Relaxed crystal structures

CsHf12Te4Se4 (P4mm), no spin, relaxed in r2SCAN+rVV10:
{"group": "P4mm", "cell": {"a": 7.221, "c": 11.523}, "sites": [["Hf", "4d", 0.2521, 0.2521, 0], ["Hf", "1a", 0, 0, 0.1481], ["Hf", "1b", 0.5, 0.5, 0.1558], ["Hf", "2c", 0.5, 0, 0.1542], ["Hf", "1a", 0, 0, 0.858], ["Hf", "1b", 0.5, 0.5, 0.8529], ["Hf", "2c", 0.5, 0, 0.8539], ["Se", "4d", 0.249, 0.249, 0.2459], ["Te", "4d", 0.25, 0.25, 0.7345], ["Cs", "1a", 0, 0, 0.4851]]}

CsTa16Te3Se5 (Cm), relaxed in r2SCAN+rVV10:
{"group": "Cm", "cell": {"a": 9.575, "b": 9.571, "c": 13.314, "beta": 96.14}, "sites": [["Cs", "2a", -0.0946, 0, -0.0057], ["Te", "4b", 0.0817, 0.2516, 0.196], ["Se", "2a", 0.3357, 0, 0.2349], ["Se", "2a", 0.8359, 0, 0.2416], ["Ta", "2a", 0.1018, 0, 0.3268], ["Ta", "2a", 0.5967, 0, 0.3243], ["Ta", "4b", 0.3497, 0.248, 0.3252], ["Ta", "2a", 0.3675, 0, 0.4473], ["Ta", "2a", 0.8673, 0, 0.4485], ["Ta", "4b", 0.1168, 0.2498, 0.4431], ["Ta", "2a", 0.1353, 0, 0.5634], ["Ta", "2a", 0.6333, 0, 0.5611], ["Ta", "4b", 0.8841, 0.2508, 0.5602], ["Ta", "2a", 0.8991, 0, 0.6777], ["Ta", "2a", 0.4039, 0, 0.6837], ["Ta", "4b", 0.1519, 0.2517, 0.6813], ["Te", "2a", 0.1719, 0, 0.8011], ["Se", "2a", 0.6638, 0, 0.7775], ["Se", "4b", 0.9157, 0.25, 0.773]]}

CsTa20Te3Se5 (Cm), relaxed in r2SCAN+rVV10:
{"group": "Cm", "cell": {"a": 9.561, "b": 9.553, "c": 14.879, "beta": 93.39}, "sites": [["Cs", "2a", 0.0897, 0, 0.995], ["Te", "4b", 0.9687, 0.2511, 0.1768], ["Se", "2a", 0.7232, 0, 0.2094], ["Se", "2a", 0.2243, 0, 0.2129], ["Ta", "2a", 0.9795, 0, 0.29], ["Ta", "2a", 0.4819, 0, 0.2902], ["Ta", "4b", 0.73, 0.2488, 0.2898], ["Ta", "2a", 0.7404, 0, 0.3979], ["Ta", "2a", 0.2404, 0, 0.3981], ["Ta", "4b", 0.9899, 0.25, 0.3933], ["Ta", "2a", -0.0002, 0, 0.5029], ["Ta", "2a", 0.5003, 0, 0.503], ["Ta", "4b", 0.75, 0.2498, 0.5029], ["Ta", "2a", 0.7599, 0, 0.6124], ["Ta", "2a", 0.2599, 0, 0.6091], ["Ta", "4b", 0.0098, 0.2502, 0.6085], ["Ta", "2a", 0.0201, 0, 0.7147], ["Ta", "2a", 0.5194, 0, 0.7165], ["Ta", "4b", 0.7698, 0.2506, 0.7162], ["Te", "2a", 0.7779, 0, 0.8254], ["Se", "2a", 0.2796, 0, 0.8023], ["Se", "4b", 0.0271, 0.2495, 0.7983]]}

Zr2Si2TeSe (P4mm), relaxed in r2SCAN+rVV10:
{"group": "P4mm", "cell": {"a": 3.63, "c": 9.312}, "sites": [["Si", "2c", 0.5, 0, 0], ["Zr", "1a", 0, 0, 0.2321], ["Se", "1b", 0.5, 0.5, 0.3422], ["Te", "1a", 0, 0, 0.6224], ["Zr", "1b", 0.5, 0.5, 0.7717]]}

Zr3Si3TeSe2 (Cmm2), relaxed in r2SCAN+rVV10:
{"group": "Cmm2", "cell": {"a": 5.108, "b": 15.311, "c": 9.221}, "sites": [["Si", "4c", 0.25, 0.25, 0], ["Si", "8f", 0.2501, 0.0832, 0.0022], ["Zr", "2a", 0, 0, 0.2365], ["Zr", "4e", 0, 0.333, 0.2357], ["Se", "2b", 0, 0.5, 0.3511], ["Se", "4e", 0, 0.1656, 0.3488], ["Se", "2a", 0, 0, 0.6469], ["Te", "4e", 0, 0.3334, 0.6206], ["Zr", "2b", 0, 0.5, 0.7695], ["Zr", "4e", 0, 0.1636, 0.7697]]}

Ti3Si3TeSe2 (Cmm2), relaxed in r2SCAN+rVV10:
{"group": "Cmm2", "cell": {"a": 4.896, "b": 14.682, "c": 9.023}, "sites": [["Si", "4c", 0.25, 0.25, 0], ["Si", "8f", 0.2501, 0.0833, 0.0032], ["Ti", "2a", 0, 0, 0.2279], ["Ti", "4e", 0, 0.3329, 0.2261], ["Se", "2b", 0, 0.5, 0.3417], ["Se", "4e", 0, 0.1659, 0.3396], ["Se", "2a", 0, 0, 0.6605], ["Te", "4e", 0, 0.3341, 0.6336], ["Ti", "2b", 0, 0.5, 0.781], ["Ti", "4e", 0, 0.163, 0.7798]]}

Zr3Si3TeSe2 (Pmmn), relaxed in r2SCAN+rVV10:
{"group": "Pmmn", "origin": 1, "cell": {"a": 10.855, "b": 3.619, "c": 9.139}, "sites": [["Si", "2b", 0, 0.5, -0.0027], ["Si", "4f", 0.1657, 0, -0.0017], ["Zr", "2a", 0, 0, 0.2359], ["Zr", "4f", 0.3274, 0, 0.2344], ["Te", "2a", 0, 0, 0.6208], ["Se", "4f", 0.3339, 0, 0.6473]]}

Zr3Si3TeSe2 (Cmm2), relaxed in r2SCAN:
{"group": "Cmm2", "cell": {"a": 5.097, "b": 15.284, "c": 9.566}, "sites": [["Si", "4c", 0.25, 0.25, 0], ["Si", "8f", 0.25, 0.0833, 0.0023], ["Zr", "2a", 0, 0, 0.2285], ["Zr", "4e", 0, 0.3331, 0.2277], ["Se", "2b", 0, 0.5, 0.3416], ["Se", "4e", 0, 0.166, 0.3401], ["Se", "2a", 0, 0, 0.6593], ["Te", "4e", 0, 0.3339, 0.629], ["Zr", "2b", 0, 0.5, 0.778], ["Zr", "4e", 0, 0.1639, 0.7773]]}

Zr3Si3TeSe2 (P4/nmm), relaxed in r2SCAN+rVV10:
{"group": "P4/nmm", "origin": 1, "cell": {"a": 3.64, "c": 26.937}, "sites": [["Si", "2a", 0, 0, 0], ["Si", "4f", 0, 0, 0.3122], ["Zr", "2c", 0, 0.5, 0.0797], ["Se", "2c", 0, 0.5, 0.8828], ["Se", "2c", 0, 0.5, 0.1949], ["Zr", "2c", 0, 0.5, 0.768], ["Zr", "2c", 0, 0.5, 0.3912], ["Te", "2c", 0, 0.5, 0.5571]]}
